Relaxed surfaces of CuAu (P4/mmm)

Miller indices refer to the conventional cell with roughly a = 2.8 Å, c = 3.6 Å. A slab's termination, or an adsorbate's site, needn't be the most stable one. Unless it was free, the lattice is the bulk crystal's, which may come from another functional.

A (101) slab (7 Au and 7 Cu atoms), relaxed in r2SCAN:
14
Lattice="2.8644 0 0 0 4.5545 0 0 0 27.5821" pbc="T T F"
Au 1.432 2.423 7.058
Cu 0 0.115 7.175
Cu 0 2.9 9.269
Au 1.432 0.622 9.385
Au 1.432 3.195 11.526
Cu 0 0.915 11.603
Au 1.432 1.427 13.791
Cu 0 3.705 13.791
Cu 0 1.94 15.979
Au 1.432 4.215 16.056
Au 1.432 2.233 18.197
Cu 0 4.509 18.313
Cu 0 2.74 20.407
Au 1.432 0.432 20.524
